Relaxed crystal structures

Os2NBr8 (C2/m), relaxed in rev-vdW-DF2:
{"group": "C2/m", "cell": {"a": 9.63, "b": 11.32, "c": 6.901, "beta": 121.63}, "sites": [["Os", "4i", 0.0818, 0, 0.8242], ["N", "2a", 0, 0, 0], ["Br", "4i", 0.2013, 0, 0.5547], ["Br", "4i", 0.3644, 0, 0.139], ["Br", "8j", 0.0607, 0.216, 0.7823]]}

NH4Br (P-43m), relaxed in rev-vdW-DF2:
{"group": "P-43m", "cell": {"a": 4.005}, "sites": [["N", "1a", 0, 0, 0], ["Br", "1b", 0.5, 0.5, 0.5], ["H", "4e", 0.1506, 0.1506, 0.1506]]}

(NH4)2HfBr6 (Fm-3m), relaxed in rev-vdW-DF2:
{"group": "Fm-3m", "cell": {"a": 10.592}, "sites": [["Hf", "4a", 0, 0, 0], ["N", "8c", 0.25, 0.25, 0.25], ["Br", "24e", 0.2465, 0, 0], ["H", "32f", 0.1935, 0.1935, 0.1935]]}

NO3Br (P21/m), relaxed in rev-vdW-DF2:
{"group": "P2_1/m", "cell": {"a": 6.383, "b": 6.121, "c": 5.133, "beta": 115.9}, "sites": [["Br", "2e", 0.2161, 0.25, 0.39], ["N", "2e", 0.7285, 0.25, 0.1208], ["O", "2e", 0.9338, 0.25, 0.4104], ["O", "2e", 0.7626, 0.25, 0.9087], ["O", "2e", 0.5506, 0.25, 0.151]]}

NO3Br (P212121), relaxed in rev-vdW-DF2:
{"group": "P2_12_12_1", "cell": {"a": 4.389, "b": 6.384, "c": 11.475}, "sites": [["N", "4a", 0.1794, 0.0124, 0.4956], ["Br", "4a", 0.2484, 0.0018, 0.2464], ["O", "4a", 0.0364, 0.0752, 0.5887], ["O", "4a", 0.0361, 0.0766, 0.4019], ["O", "4a", 0.0895, 0.0894, 0.9952]]}

Cs2(NO3)Br (Imm2), relaxed in rev-vdW-DF2:
{"group": "Imm2", "cell": {"a": 7.952, "b": 6.485, "c": 6.702}, "sites": [["Cs", "4c", 0.2447, 0, 0.5], ["Br", "2b", 0, 0.5, 0.4533], ["N", "2a", 0, 0, 0.9542], ["O", "2a", 0, 0, 0.1415], ["O", "4d", 0, 0.1683, 0.8575]]}

Al(NH3)Br3 (R3m), relaxed in rev-vdW-DF2:
{"group": "R3m", "cell": {"a": 7.513, "c": 10.025}, "sites": [["Al", "3a", 0, 0, 0], ["N", "3a", 0, 0, 0.197], ["Br", "9b", 0.8298, 0.1702, 0.9391], ["H", "9b", 0.0738, 0.9262, 0.2353]]}
